Relaxed structures: Fm-3m RbF(100) on I4/mmm Sr3Ti2O7(001)

1 cell of RbF(100) on 1 of Sr3Ti2O7(001), with [01-1] along [010]; the film is strained by −1.4% and −1.4% in the plane and +0.8% along its normal. The learned potential PET-MAD placed the film on the substrate, for up to three pairs of terminations. DFT then relaxed up to 6 Å on each side of the interface, with the rest of the substrate held and the rest of the film rigid, and the same atoms of each slab alone.

The interface (7 F, 14 O, 7 Rb, 6 Sr and 4 Ti atoms), relaxed in r2SCAN+rVV10:
38
Lattice="3.896 0 0 0 3.896 0 0 0 51.2" pbc="T T F"
O 3.892 3.893 6.825
Sr 1.956 1.951 7.025
Ti 0.005 0.002 8.734
O 3.895 1.946 8.774
O 1.947 3.894 8.773
O 3.894 3.894 10.741
Sr 1.953 1.949 10.756
Ti 0 0 12.71
O 1.948 0 12.681
O 0 1.948 12.681
Sr 1.948 1.948 14.479
O 0 0 14.667
O 1.948 1.948 16.954
Sr 0 0 17.142
O 1.948 0 18.94
O 0 1.948 18.94
Ti 1.948 1.948 18.911
Sr 0 0 20.881
O 1.948 1.948 20.886
O 3.895 1.948 22.846
O 1.947 3.896 22.846
Ti 1.947 1.952 22.874
Sr 3.894 0.004 24.631
O 1.948 1.946 24.803
F 0 0 27.229
Rb 1.95 1.947 27.465
Rb 0.005 3.86 30.237
F 1.954 1.912 30.305
Rb 1.958 1.9 33.075
F 0.01 3.848 33.075
F 1.958 1.9 35.893
Rb 0.01 3.848 35.893
Rb 1.958 1.9 38.71
F 0.01 3.848 38.71
Rb 0.018 3.856 41.523
F 1.962 1.907 41.556
F 0.009 3.849 44.292
Rb 1.958 1.902 44.352

The strained slab of Fm-3m RbF(100) alone (7 F and 7 Rb atoms), relaxed in r2SCAN+rVV10:
14
Lattice="3.896 0 0 0 3.896 0 0 0 30.24" pbc="T T F"
Rb 1.959 1.892 6.66
F 0.01 3.84 6.719
F 1.958 1.893 9.462
Rb 0.011 3.84 9.492
Rb 1.96 1.891 12.303
F 0.011 3.839 12.303
F 1.96 1.891 15.121
Rb 0.011 3.839 15.121
Rb 1.96 1.891 17.938
F 0.011 3.839 17.938
F 1.964 1.898 20.784
Rb 0.02 3.847 20.751
F 0.011 3.84 23.521
Rb 1.96 1.892 23.58
